Relaxed crystal structures

ThOF2 (P-3c1), relaxed in r2SCAN+rVV10:
{"group": "P-3c1", "cell": {"a": 6.898, "c": 7.492}, "sites": [["Th", "6f", 0.3341, 0, 0.25], ["O", "2a", 0, 0, 0.25], ["O", "4d", "1/3", "2/3", 0.2286], ["F", "12g", 0.0194, 0.3437, 0.9244]]}

Sr2PdC6H3 (P-3c1), relaxed in r2SCAN+rVV10:
{"group": "P-3c1", "cell": {"a": 4.343, "c": 17.73}, "sites": [["Pd", "2a", 0, 0, 0.25], ["Sr", "4d", "1/3", "2/3", 0.143], ["H", "6f", 0.388, 0, 0.25], ["C", "12g", 0.3333, 0, 0]]}

In2Ta3HS6 (P-3c1), relaxed in r2SCAN+rVV10:
{"group": "P-3c1", "cell": {"a": 5.748, "c": 17.003}, "sites": [["H", "2a", 0, 0, 0.25], ["In", "4d", "1/3", "2/3", 0.0304], ["Ta", "6f", 0.3357, 0, 0.25], ["S", "12g", 0.6624, -0.0003, 0.1563]]}

Sn2Ta3HS6 (P63/mcm), relaxed in r2SCAN+rVV10:
{"group": "P6_3/mcm", "cell": {"a": 5.679, "c": 17.059}, "sites": [["Sn", "4d", "1/3", "2/3", 0], ["Ta", "6g", 0.3349, 0, 0.25], ["H", "2a", 0, 0, 0.25], ["S", "12k", 0.339, 0, 0.6561]]}

Cu2Ta3HS6 (P63/mcm), relaxed in r2SCAN+rVV10:
{"group": "P6_3/mcm", "cell": {"a": 5.729, "c": 12.899}, "sites": [["Cu", "4d", "1/3", "2/3", 0], ["Ta", "6g", 0.3356, 0, 0.25], ["H", "2a", 0, 0, 0.25], ["S", "12k", 0.3408, 0, 0.6244]]}

K2BeC6H3 (P-3c1), relaxed in r2SCAN+rVV10:
{"group": "P-3c1", "cell": {"a": 4.326, "c": 18.789}, "sites": [["Be", "2a", 0, 0, 0.25], ["K", "4d", "1/3", "2/3", 0.1464], ["H", "6f", 0.3143, 0, 0.25], ["C", "12g", 0.3333, 0, 0]]}

KIr3B2 (P-3c1), relaxed in r2SCAN+rVV10:
{"group": "P-3c1", "cell": {"a": 4.766, "c": 26.677}, "sites": [["B", "2a", 0, 0, 0.25], ["K", "4d", "1/3", "2/3", 0.0816], ["B", "6f", 0.3711, 0, 0.25], ["Ir", "12g", 0.6622, 0.002, 0.1916]]}

Li2BeC6H3 (P-3c1), relaxed in r2SCAN+rVV10:
{"group": "P-3c1", "cell": {"a": 4.318, "c": 12.13}, "sites": [["Be", "2a", 0, 0, 0.25], ["Li", "4d", "1/3", "2/3", 0.163], ["H", "6f", 0.3161, 0, 0.25], ["C", "12g", 0.3335, 0, -0.0003]]}

Li2C6(CO3) (P-3c1), relaxed in r2SCAN+rVV10:
{"group": "P-3c1", "cell": {"a": 4.357, "c": 13.331}, "sites": [["C", "2a", 0, 0, 0.25], ["Li", "4d", "1/3", "2/3", 0.1908], ["O", "6f", 0.2904, 0, 0.25], ["C", "12g", 0.3336, 0, 0]]}

Rb2Re3N6H (P63/mcm), relaxed in r2SCAN+rVV10:
{"group": "P6_3/mcm", "cell": {"a": 4.994, "c": 14.138}, "sites": [["Rb", "4d", "1/3", "2/3", 0], ["Re", "6g", 0.3409, 0, 0.25], ["N", "12k", 0.3365, 0, 0.662], ["H", "2a", 0, 0, 0.25]]}

Tl2Ta3HS6 (P63/mcm), relaxed in r2SCAN+rVV10:
{"group": "P6_3/mcm", "cell": {"a": 5.788, "c": 16.504}, "sites": [["Tl", "4d", "1/3", "2/3", 0], ["Ta", "6g", 0.3345, 0, 0.25], ["H", "2a", 0, 0, 0.25], ["S", "12k", 0.3374, 0, 0.6544]]}

Tl2Ta3HS6 (P63/mcm), relaxed in r2SCAN:
{"group": "P6_3/mcm", "cell": {"a": 5.814, "c": 16.685}, "sites": [["Tl", "4d", "1/3", "2/3", 0], ["Ta", "6g", 0.3337, 0, 0.25], ["H", "2a", 0, 0, 0.25], ["S", "12k", 0.3384, 0, 0.6556]]}

In2Nb3HS6 (P-3c1), relaxed in r2SCAN+rVV10:
{"group": "P-3c1", "cell": {"a": 5.786, "c": 16.84}, "sites": [["H", "2a", 0, 0, 0.25], ["In", "4d", "1/3", "2/3", 0.0307], ["Nb", "6f", 0.3343, 0, 0.25], ["S", "12g", 0.662, 0, 0.1554]]}

Ga2Nb3HS6 (P-3c1), relaxed in r2SCAN:
{"group": "P-3c1", "cell": {"a": 5.801, "c": 16.69}, "sites": [["H", "2a", 0, 0, 0.25], ["Ga", "4d", "1/3", "2/3", 0.0462], ["Nb", "6f", 0.3341, 0, 0.25], ["S", "12g", 0.6607, -0.0006, 0.1542]]}

Tl2Nb3HS6 (P63/mcm), relaxed in r2SCAN:
{"group": "P6_3/mcm", "cell": {"a": 5.855, "c": 16.462}, "sites": [["Tl", "4d", "1/3", "2/3", 0], ["Nb", "6g", 0.3329, 0, 0.25], ["H", "2a", 0, 0, 0.25], ["S", "12k", 0.3386, 0, 0.6543]]}

Tl2V3HS6 (P63/mcm), relaxed in r2SCAN+rVV10:
{"group": "P6_3/mcm", "cell": {"a": 5.653, "c": 16.092}, "sites": [["Tl", "4d", "1/3", "2/3", 0], ["V", "6g", 0.3243, 0, 0.25], ["H", "2a", 0, 0, 0.25], ["S", "12k", 0.3431, 0, 0.6586]]}

In2Ta3HSe6 (P-3c1), relaxed in r2SCAN+rVV10:
{"group": "P-3c1", "cell": {"a": 5.97, "c": 17.116}, "sites": [["H", "2a", 0, 0, 0.25], ["In", "4d", "1/3", "2/3", 0.008], ["Ta", "6f", 0.3331, 0, 0.25], ["Se", "12g", 0.6621, 0, 0.1513]]}

In2Ta3HSe6 (P63/mcm), relaxed in PBEsol:
{"group": "P6_3/mcm", "cell": {"a": 5.923, "c": 16.998}, "sites": [["In", "4d", "1/3", "2/3", 0], ["Ta", "6g", 0.3333, 0, 0.25], ["H", "2a", 0, 0, 0.25], ["Se", "12k", 0.3381, 0, 0.6505]]}
